Relaxed structures from a DFT study of Ni substituting for Si at the Σ11 (113)[1-10] symmetric tilt grain boundary in fluorite CoSi2

They can include metastable forms and reference structures, such as a clean host or a free molecule. Learned potentials proposed many of the starting structures, and made any amorphous part.

A slab (Co60NiSi119, net moment 1.2 μB), relaxed in r2SCAN with the first 26 atoms held:
180
Lattice="9.3966 6.233 0 -5.638 6.233 0 0 0 36.9" pbc="T T F"
Si 1.898 6.158 16.86
Si 3.777 12.391 16.86
Si -1.894 6.297 16.988
Si 5.623 6.297 16.988
Co -0.006 2.196 17.152
Co 1.874 8.429 17.152
Si -3.769 4.502 17.34
Si 3.748 4.502 17.34
Si -0.004 4.662 17.339
Si 1.875 10.895 17.339
Co -3.834 6.801 18.39
Co 3.683 6.801 18.39
Co 0.057 6.857 18.439
Co 7.574 6.857 18.439
Si -1.757 2.994 18.504
Si 1.75 2.966 18.503
Si 0.123 9.226 18.504
Si 3.63 9.199 18.503
Si -3.775 4.689 19.567
Si 3.742 4.689 19.567
Si 0.009 4.753 19.599
Si 1.889 10.986 19.599
Si -1.894 6.41 19.857
Si 5.624 6.41 19.857
Si 0.006 0.122 19.954
Si 1.886 6.355 19.954
Si 1.785 9.502 6.491
Si -0.351 3.419 6.566
Co 7.443 5.52 6.809
Co 0.041 5.567 6.82
Si 7.545 7.826 7.165
Si 0.065 7.88 7.274
Si 3.612 7.973 7.259
Si -1.738 6.142 7.907
Si 1.909 6.203 7.939
Si 9.223 6.173 7.923
Si 5.623 6.071 7.961
Co 5.599 8.344 8.235
Co 0.075 2.152 8.413
Co -1.926 8.349 8.406
Co 1.861 8.459 8.601
Si -3.765 4.268 8.752
Si 3.754 4.42 8.758
Si 0.021 4.467 8.797
Si 1.896 10.693 8.794
Ni -3.763 6.624 8.996
Si -1.883 2.71 9.517
Si 1.891 2.827 9.566
Si -0.077 8.968 9.615
Si 3.788 8.986 9.616
Co -1.944 5.029 9.912
Co 3.839 11.3 9.935
Co 5.619 5.01 9.963
Co 1.889 5.052 9.963
Si 5.63 7.285 10.317
Si -0.076 1.054 10.449
Si -1.812 7.283 10.428
Si 1.872 7.262 10.469
Si -0.019 5.582 11.138
Si 7.516 5.584 11.134
Si 3.76 5.585 11.18
Si -3.748 5.53 11.262
Co 1.878 1.569 11.527
Co -0.003 7.835 11.638
Co 3.789 7.848 11.608
Co 7.474 7.859 11.569
Si 1.887 3.87 11.948
Si -1.898 3.888 11.959
Si 5.628 3.875 11.983
Si 3.772 10.126 11.966
Si -0.01 2.167 12.781
Si -1.896 8.397 12.814
Si 1.889 8.4 12.813
Si 5.64 8.396 12.835
Co -0.003 4.456 13.11
Co 1.884 10.708 13.116
Co -3.761 4.437 13.214
Co 3.748 4.441 13.174
Si -3.768 6.716 13.601
Si 0.006 6.71 13.63
Si 3.755 6.711 13.614
Si 7.515 6.73 13.594
Si 1.864 5.026 14.342
Si 5.641 5.022 14.344
Si -1.869 5.021 14.352
Si 3.745 11.261 14.355
Co 0.003 1.052 14.857
Co -1.891 7.263 14.868
Co 1.878 7.278 14.88
Co 5.64 7.253 14.883
Si 3.76 3.314 15.137
Si -0.009 3.358 15.063
Si 1.871 9.592 15.065
Si 5.642 9.533 15.155
Si 1.945 1.594 16.06
Si -0.084 7.85 16.068
Si 3.827 7.824 16.057
Si 7.442 7.848 16.066
Co -1.855 3.929 16.403
Co 1.845 3.879 16.382
Co 5.66 3.928 16.397
Co 3.724 10.11 16.387
Co 1.869 4.016 20.517
Co -1.877 4.078 20.499
Co 5.641 4.079 20.499
Co 3.748 10.249 20.518
Si 1.878 1.738 20.759
Si -0.006 8 20.758
Si 3.758 7.971 20.759
Si 7.511 8 20.757
Si -0.013 3.453 21.746
Si 3.764 3.459 21.744
Si 1.866 9.687 21.746
Si 5.643 9.692 21.745
Co -0.004 1.18 21.95
Co -1.882 7.415 21.93
Co 1.876 7.413 21.95
Co 5.635 7.415 21.93
Si -1.888 5.171 22.521
Si 1.877 5.164 22.509
Si 5.63 5.171 22.521
Si 3.756 11.397 22.509
Si -3.758 6.849 23.203
Si 3.76 6.849 23.203
Si -0.007 6.862 23.221
Si 7.511 6.861 23.221
Co -3.765 4.593 23.724
Co -0.001 4.602 23.704
Co 3.752 4.593 23.724
Co 1.878 10.835 23.704
Si -0.01 2.302 24.013
Si -1.891 8.521 24.029
Si 1.869 8.535 24.013
Si 5.626 8.521 24.03
Si -1.874 4.028 24.89
Si 1.869 4.01 24.887
Si 5.643 4.028 24.89
Si 3.748 10.243 24.887
Co 1.843 1.705 25.224
Co 3.723 7.938 25.224
Co 0.012 7.976 25.238
Co 7.529 7.976 25.238
Si -3.77 5.706 25.711
Si 0.033 5.729 25.675
Si 3.747 5.706 25.711
Si 7.55 5.729 25.675
Si -1.886 7.408 26.418
Si 5.631 7.408 26.418
Si -0.024 1.167 26.505
Si 1.855 7.401 26.505
Co 1.842 5.126 26.946
Co -1.815 5.178 26.904
Co 5.702 5.178 26.904
Co 3.721 11.359 26.947
Si 1.808 2.825 27.175
Si -1.876 2.876 27.232
Si 0.003 9.109 27.232
Si 3.688 9.058 27.175
Si -3.681 4.613 28.012
Si 3.836 4.613 28.012
Si -0.068 4.551 28.166
Si 1.812 10.784 28.166
Co -1.944 8.6 28.337
Co 5.573 8.6 28.337
Co -0.043 2.3 28.575
Co 1.836 8.533 28.575
Si 0.01 0.061 28.933
Si -1.862 6.332 28.938
Si 1.889 6.294 28.933
Si 5.655 6.332 28.938
Co 1.912 3.968 29.229
Co 3.792 10.201 29.23
Si 1.911 1.695 29.65
Si -0.124 8.046 29.569
Si 7.393 8.046 29.569
Si 3.79 7.928 29.65
Co -3.762 5.688 29.964
Co 3.755 5.688 29.964
Si 3.922 3.506 30.415
Si 5.802 9.739 30.415

A slab (Co60NiSi119, net moment 2.4 μB), relaxed in r2SCAN with the first 26 atoms held:
180
Lattice="9.3966 6.233 0 -5.638 6.233 0 0 0 36.9" pbc="T T F"
Si 1.898 6.158 16.86
Si 3.777 12.391 16.86
Si -1.894 6.297 16.988
Si 5.623 6.297 16.988
Co -0.006 2.196 17.152
Co 1.874 8.429 17.152
Si -3.769 4.502 17.34
Si 3.748 4.502 17.34
Si -0.004 4.662 17.339
Si 1.875 10.895 17.339
Co -3.834 6.801 18.39
Co 3.683 6.801 18.39
Co 0.057 6.857 18.439
Co 7.574 6.857 18.439
Si -1.757 2.994 18.504
Si 1.75 2.966 18.503
Si 0.123 9.226 18.504
Si 3.63 9.199 18.503
Si -3.775 4.689 19.567
Si 3.742 4.689 19.567
Si 0.009 4.753 19.599
Si 1.889 10.986 19.599
Si -1.894 6.41 19.857
Si 5.624 6.41 19.857
Si 0.006 0.122 19.954
Si 1.886 6.355 19.954
Si -0.316 3.456 6.461
Si 1.816 9.526 6.486
Co 7.539 5.562 6.84
Co 0.025 5.587 6.921
Si 0.077 7.89 7.236
Si 7.593 7.868 7.186
Si 1.866 1.46 7.332
Si 3.668 7.991 7.255
Ni 1.838 3.823 7.565
Si 1.954 6.218 7.853
Si -1.846 6.129 7.954
Si 5.721 6.158 7.97
Si 3.739 12.43 7.964
Co -1.923 8.413 8.302
Co 5.637 8.398 8.267
Co 0.063 2.241 8.449
Co 1.886 8.419 8.58
Si -3.758 4.39 8.746
Si 3.821 4.406 8.699
Si -0.08 4.483 8.848
Si 1.891 10.663 8.775
Si -1.902 2.726 9.569
Si -0.045 8.952 9.602
Si 3.808 8.969 9.618
Si 1.9 2.688 9.706
Co 1.912 4.968 9.881
Co 5.609 5.018 9.912
Co 3.789 11.254 9.926
Co -1.944 5.023 9.962
Si 5.637 7.29 10.335
Si -0.003 1.039 10.406
Si 1.879 7.213 10.445
Si -1.885 7.282 10.361
Si -0.002 5.572 11.13
Si 7.508 5.577 11.116
Si -3.778 5.576 11.194
Si 3.754 5.564 11.155
Co 1.887 1.583 11.644
Co -0.021 7.813 11.604
Co 3.777 7.818 11.611
Co 7.502 7.827 11.578
Si -1.9 3.875 11.971
Si 1.889 3.885 11.961
Si 5.626 3.872 11.953
Si 3.769 10.109 11.959
Si -0.014 2.16 12.8
Si -1.877 8.389 12.832
Si 1.875 8.392 12.792
Si 5.643 8.39 12.82
Co 0 4.469 13.113
Co 1.874 10.702 13.105
Co -3.768 4.444 13.186
Co 3.755 4.453 13.165
Si -3.769 6.707 13.636
Si 0 6.718 13.624
Si 3.756 6.714 13.617
Si 7.519 6.721 13.6
Si -1.874 5.025 14.345
Si 1.87 5.029 14.343
Si 5.643 5.023 14.34
Si 3.739 11.26 14.34
Co -0.012 1.048 14.879
Co -1.881 7.263 14.891
Co 1.877 7.281 14.873
Co 5.642 7.259 14.88
Si 3.762 3.317 15.13
Si -0.01 3.357 15.06
Si 5.641 9.542 15.138
Si 1.869 9.591 15.057
Si 1.945 1.596 16.061
Si 3.827 7.827 16.055
Si 7.434 7.85 16.079
Si -0.08 7.852 16.076
Co -1.857 3.929 16.399
Co 1.845 3.88 16.38
Co 5.661 3.931 16.396
Co 3.724 10.112 16.382
Co 1.869 4.015 20.517
Co -1.876 4.077 20.496
Co 5.642 4.078 20.497
Co 3.747 10.247 20.515
Si 1.878 1.737 20.763
Si -0.007 8 20.759
Si 3.755 7.971 20.765
Si 7.511 7.999 20.76
Si -0.012 3.45 21.742
Si 3.766 3.459 21.744
Si 1.865 9.683 21.748
Si 5.643 9.687 21.737
Co -1.881 7.416 21.933
Co 5.635 7.412 21.932
Co -0.004 1.178 21.953
Co 1.872 7.412 21.956
Si -1.886 5.172 22.512
Si 1.877 5.164 22.508
Si 5.631 5.17 22.517
Si 3.753 11.395 22.505
Si -3.757 6.851 23.211
Si -0.008 6.866 23.235
Si 3.758 6.852 23.209
Si 7.51 6.857 23.221
Co -3.766 4.59 23.706
Co -0.001 4.599 23.698
Co 3.756 4.595 23.72
Co 1.875 10.832 23.705
Si -0.006 2.3 24.016
Si -1.892 8.525 24.031
Si 1.863 8.531 24.029
Si 5.632 8.519 24.031
Si -1.88 4.007 24.863
Si 1.873 4.013 24.889
Si 5.638 4.029 24.892
Si 3.751 10.243 24.878
Co 1.853 1.719 25.235
Co 3.733 7.946 25.231
Co 7.532 7.966 25.242
Co -0.009 7.99 25.264
Si -3.763 5.706 25.68
Si 0.044 5.735 25.66
Si 3.746 5.715 25.703
Si 7.533 5.72 25.684
Si -1.899 7.406 26.449
Si 5.64 7.401 26.434
Si -0.011 1.164 26.495
Si 1.854 7.422 26.507
Co -1.803 5.15 26.85
Co 1.857 5.149 26.915
Co 5.673 5.151 26.913
Co 3.725 11.357 26.917
Si 1.824 2.835 27.204
Si -1.816 2.864 27.235
Si 3.706 9.063 27.179
Si -0.071 9.093 27.269
Si -3.677 4.621 27.959
Si 3.823 4.616 28.023
Si -0.062 4.566 28.169
Si 1.822 10.825 28.174
Co 5.621 8.62 28.358
Co -2.033 8.512 28.485
Co 0.019 2.278 28.566
Co 1.816 8.568 28.567
Si -0.043 0.064 28.905
Si -1.798 6.264 28.879
Si 1.887 6.322 28.926
Si 5.686 6.35 28.937
Co 1.923 4.065 29.187
Co 3.816 10.212 29.212
Si 3.788 7.956 29.621
Si -0.115 8.078 29.574
Si 7.45 8.092 29.564
Co -3.736 5.767 29.864
Co 3.784 5.74 29.961
Si 3.863 3.56 30.387
Si 5.851 9.873 30.365

A slab (Co60NiSi119), relaxed in r2SCAN with the first 26 atoms held:
180
Lattice="9.3966 6.233 0 -5.638 6.233 0 0 0 36.9" pbc="T T F"
Si 1.898 6.158 16.86
Si 3.777 12.391 16.86
Si -1.894 6.297 16.988
Si 5.623 6.297 16.988
Co -0.006 2.196 17.152
Co 1.874 8.429 17.152
Si -3.769 4.502 17.34
Si 3.748 4.502 17.34
Si -0.004 4.662 17.339
Si 1.875 10.895 17.339
Co -3.834 6.801 18.39
Co 3.683 6.801 18.39
Co 0.057 6.857 18.439
Co 7.574 6.857 18.439
Si -1.757 2.994 18.504
Si 1.75 2.966 18.503
Si 0.123 9.226 18.504
Si 3.63 9.199 18.503
Si -3.775 4.689 19.567
Si 3.742 4.689 19.567
Si 0.009 4.753 19.599
Si 1.889 10.986 19.599
Si -1.894 6.41 19.857
Si 5.624 6.41 19.857
Si 0.006 0.122 19.954
Si 1.886 6.355 19.954
Si -0.018 3.251 6.49
Co -0.005 5.525 6.833
Co 7.546 5.619 6.912
Si -0.006 7.789 7.17
Si 7.632 7.862 7.242
Si 1.771 1.718 7.296
Si 3.715 7.818 7.37
Ni 5.628 3.842 7.653
Si -5.585 6.21 7.991
Si -1.809 6.176 7.99
Si 1.842 6.179 7.953
Si 5.694 6.168 7.966
Co -1.894 8.424 8.301
Co 5.622 8.388 8.282
Co 1.849 8.468 8.332
Co -0.002 2.194 8.616
Si -3.771 4.392 8.718
Si 3.672 4.447 8.68
Si -0.003 4.433 8.783
Si 1.964 10.691 8.788
Si -1.944 2.733 9.607
Si 1.918 2.757 9.646
Si 3.767 8.975 9.597
Si -0.031 8.925 9.67
Co -1.926 5.018 9.922
Co 1.896 5.048 9.943
Co 5.612 4.978 9.923
Co 3.805 11.228 9.973
Si 1.874 7.304 10.345
Si 5.628 7.266 10.344
Si -1.896 7.289 10.354
Si -0.002 0.993 10.476
Si -0.018 5.572 11.126
Si 7.501 5.566 11.126
Si -3.748 5.579 11.192
Si 3.77 5.573 11.16
Co 1.901 1.6 11.629
Co -0.008 7.808 11.602
Co 3.756 7.826 11.578
Co 7.477 7.816 11.604
Si -1.897 3.872 11.963
Si 1.886 3.889 11.965
Si 5.627 3.875 11.97
Si 3.769 10.103 11.976
Si -0.015 2.162 12.8
Si -1.869 8.395 12.829
Si 1.875 8.39 12.796
Si 5.62 8.392 12.82
Co -0.007 4.465 13.115
Co 1.875 10.701 13.118
Co -3.759 4.449 13.182
Co 3.758 4.457 13.17
Si -3.763 6.713 13.626
Si 0.004 6.714 13.614
Si 3.747 6.721 13.6
Si 7.515 6.716 13.619
Si -1.875 5.029 14.349
Si 1.868 5.029 14.338
Si 5.641 5.028 14.347
Si 3.745 11.259 14.344
Co -0.006 1.046 14.877
Co -1.877 7.265 14.885
Co 1.876 7.28 14.876
Co 5.632 7.262 14.88
Si 3.763 3.316 15.133
Si -0.011 3.355 15.062
Si 5.639 9.545 15.137
Si 1.871 9.587 15.06
Si 1.947 1.595 16.06
Si -0.08 7.849 16.078
Si 3.824 7.827 16.058
Si 7.433 7.849 16.073
Co -1.856 3.928 16.399
Co 1.846 3.88 16.379
Co 5.66 3.929 16.398
Co 3.725 10.112 16.384
Co 1.869 4.016 20.518
Co -1.876 4.078 20.499
Co 5.641 4.078 20.498
Co 3.748 10.249 20.517
Si 1.878 1.738 20.76
Si -0.006 7.999 20.758
Si 3.758 7.971 20.759
Si 7.511 8 20.758
Si -0.013 3.453 21.745
Si 3.764 3.459 21.744
Si 1.867 9.686 21.745
Si 5.643 9.692 21.745
Co -0.004 1.18 21.95
Co -1.882 7.415 21.93
Co 1.876 7.413 21.949
Co 5.636 7.415 21.93
Si -1.887 5.171 22.521
Si 1.877 5.164 22.509
Si 5.63 5.171 22.52
Si 3.756 11.397 22.509
Si -3.758 6.849 23.203
Si 3.76 6.849 23.203
Si -0.007 6.861 23.22
Si 7.511 6.861 23.221
Co -3.765 4.594 23.724
Co -0.001 4.602 23.703
Co 3.753 4.593 23.724
Co 1.878 10.835 23.704
Si -0.01 2.302 24.013
Si -1.891 8.521 24.03
Si 1.87 8.535 24.013
Si 5.626 8.521 24.03
Si -1.874 4.027 24.89
Si 1.869 4.009 24.886
Si 5.643 4.027 24.89
Si 3.748 10.242 24.886
Co 1.843 1.705 25.225
Co 3.723 7.938 25.225
Co 0.012 7.976 25.238
Co 7.529 7.976 25.238
Si -3.77 5.705 25.712
Si 0.033 5.728 25.675
Si 3.747 5.705 25.711
Si 7.55 5.728 25.675
Si -1.886 7.407 26.418
Si 5.631 7.407 26.418
Si -0.024 1.166 26.505
Si 1.855 7.399 26.504
Co 1.842 5.125 26.945
Co -1.815 5.176 26.904
Co 5.702 5.176 26.904
Co 3.721 11.358 26.945
Si 1.808 2.824 27.177
Si -1.876 2.874 27.232
Si 0.004 9.108 27.232
Si 3.687 9.057 27.177
Si -3.681 4.613 28.015
Si 3.836 4.613 28.015
Si -0.067 4.549 28.167
Si 1.812 10.782 28.167
Co -1.944 8.598 28.337
Co 5.573 8.598 28.337
Co -0.043 2.296 28.575
Co 1.836 8.53 28.575
Si 0.012 0.059 28.933
Si -1.862 6.331 28.939
Si 1.891 6.292 28.933
Si 5.655 6.331 28.939
Co 1.913 3.968 29.231
Co 3.792 10.201 29.231
Si -0.123 8.045 29.567
Si 7.394 8.045 29.567
Si 1.912 1.695 29.654
Si 3.791 7.929 29.654
Co -3.76 5.688 29.97
Co 3.757 5.688 29.969
Si 3.923 3.503 30.416
Si 5.802 9.736 30.416

A slab (Co60NiSi119, net moment 1.8 μB), relaxed in r2SCAN with the first 26 atoms held:
180
Lattice="9.3966 6.233 0 -5.638 6.233 0 0 0 36.9" pbc="T T F"
Si 1.898 6.158 16.86
Si 3.777 12.391 16.86
Si -1.894 6.297 16.988
Si 5.623 6.297 16.988
Co -0.006 2.196 17.152
Co 1.874 8.429 17.152
Si -3.769 4.502 17.34
Si 3.748 4.502 17.34
Si -0.004 4.662 17.339
Si 1.875 10.895 17.339
Co -3.834 6.801 18.39
Co 3.683 6.801 18.39
Co 0.057 6.857 18.439
Co 7.574 6.857 18.439
Si -1.757 2.994 18.504
Si 1.75 2.966 18.503
Si 0.123 9.226 18.504
Si 3.63 9.199 18.503
Si -3.775 4.689 19.567
Si 3.742 4.689 19.567
Si 0.009 4.753 19.599
Si 1.889 10.986 19.599
Si -1.894 6.41 19.857
Si 5.624 6.41 19.857
Si 0.006 0.122 19.954
Si 1.886 6.355 19.954
Si -0.001 3.259 6.489
Co 7.607 5.607 6.838
Co 0.029 5.511 6.87
Si 7.631 7.926 7.234
Si 1.787 1.738 7.26
Si 0.009 7.752 7.326
Si 3.768 7.779 7.3
Ni 3.728 10.126 7.649
Si -5.502 6.245 7.899
Si 1.882 6.137 7.972
Si 5.629 6.145 7.966
Si -1.805 6.15 7.983
Co -1.9 8.395 8.308
Co 1.912 8.425 8.323
Co 5.628 8.424 8.297
Co 0.002 2.185 8.618
Si -3.693 4.407 8.724
Si 3.754 4.402 8.711
Si 0.016 4.419 8.812
Si 1.777 10.636 8.789
Si -1.924 2.726 9.623
Si 1.921 2.748 9.64
Si -0.021 8.966 9.561
Si 3.78 8.922 9.677
Co -1.913 5.018 9.94
Co 5.593 5.016 9.948
Co 3.763 11.212 9.907
Co 1.922 5.029 9.955
Si 5.638 7.28 10.348
Si -1.884 7.287 10.359
Si 1.875 7.29 10.355
Si -0.005 0.979 10.474
Si 0.001 5.587 11.126
Si 7.507 5.565 11.127
Si -3.777 5.565 11.169
Si 3.755 5.573 11.19
Co 1.895 1.584 11.625
Co 0.001 7.84 11.567
Co 3.758 7.821 11.611
Co 7.486 7.811 11.612
Si -1.894 3.87 11.969
Si 1.891 3.874 11.972
Si 5.624 3.879 11.969
Si 3.762 10.118 11.962
Si -0.011 2.163 12.8
Si -1.866 8.394 12.817
Si 1.872 8.394 12.798
Si 5.626 8.387 12.828
Co -0.005 4.471 13.112
Co 1.877 10.702 13.119
Co -3.766 4.449 13.171
Co 3.756 4.448 13.185
Si -3.762 6.71 13.625
Si 0.005 6.725 13.591
Si 3.748 6.715 13.618
Si 7.514 6.716 13.626
Si -1.877 5.026 14.342
Si 1.864 5.03 14.341
Si 5.643 5.027 14.347
Si 3.746 11.261 14.345
Co -0.004 1.047 14.876
Co -1.873 7.261 14.878
Co 1.871 7.28 14.877
Co 5.633 7.263 14.889
Si 3.763 3.309 15.138
Si -0.011 3.357 15.061
Si 5.639 9.547 15.133
Si 1.871 9.587 15.06
Si 1.949 1.594 16.057
Si -0.081 7.849 16.078
Si 3.823 7.828 16.06
Si 7.435 7.851 16.076
Co -1.856 3.93 16.396
Co 1.846 3.878 16.381
Co 5.661 3.929 16.4
Co 3.724 10.112 16.383
Co 1.869 4.016 20.518
Co -1.876 4.078 20.499
Co 5.641 4.078 20.498
Co 3.748 10.249 20.517
Si 1.878 1.738 20.76
Si -0.006 8 20.758
Si 3.758 7.971 20.759
Si 7.511 8 20.758
Si -0.013 3.453 21.745
Si 3.764 3.459 21.744
Si 1.867 9.686 21.745
Si 5.643 9.692 21.745
Co -0.004 1.18 21.95
Co -1.882 7.415 21.931
Co 1.876 7.413 21.95
Co 5.636 7.415 21.93
Si -1.888 5.171 22.52
Si 1.877 5.164 22.509
Si 5.63 5.171 22.52
Si 3.756 11.396 22.509
Si -3.758 6.849 23.203
Si 3.76 6.849 23.203
Si -0.007 6.861 23.22
Si 7.511 6.861 23.221
Co -3.765 4.593 23.724
Co -0.001 4.601 23.703
Co 3.753 4.593 23.724
Co 1.878 10.834 23.704
Si -0.01 2.301 24.013
Si -1.892 8.521 24.03
Si 1.869 8.535 24.013
Si 5.626 8.521 24.03
Si -1.874 4.027 24.89
Si 1.869 4.009 24.886
Si 5.643 4.027 24.89
Si 3.748 10.242 24.886
Co 1.843 1.705 25.225
Co 3.723 7.938 25.225
Co 0.012 7.976 25.238
Co 7.529 7.976 25.238
Si -3.77 5.705 25.712
Si 0.033 5.728 25.675
Si 3.747 5.705 25.711
Si 7.55 5.728 25.675
Si -1.886 7.407 26.418
Si 5.631 7.407 26.418
Si -0.024 1.166 26.504
Si 1.855 7.399 26.504
Co 1.841 5.125 26.945
Co -1.815 5.176 26.904
Co 5.702 5.176 26.904
Co 3.721 11.358 26.945
Si 1.808 2.824 27.177
Si -1.876 2.874 27.232
Si 0.004 9.107 27.232
Si 3.687 9.056 27.177
Si -3.681 4.613 28.015
Si 3.836 4.613 28.015
Si -0.068 4.549 28.167
Si 1.812 10.782 28.167
Co -1.944 8.598 28.337
Co 5.573 8.598 28.337
Co -0.043 2.296 28.575
Co 1.836 8.53 28.575
Si 0.012 0.059 28.933
Si -1.862 6.331 28.939
Si 1.891 6.292 28.933
Si 5.655 6.331 28.939
Co 1.912 3.968 29.231
Co 3.792 10.201 29.231
Si -0.124 8.045 29.567
Si 7.393 8.045 29.567
Si 1.912 1.695 29.654
Si 3.791 7.929 29.654
Co -3.76 5.688 29.969
Co 3.757 5.688 29.97
Si 3.923 3.503 30.416
Si 5.802 9.736 30.416
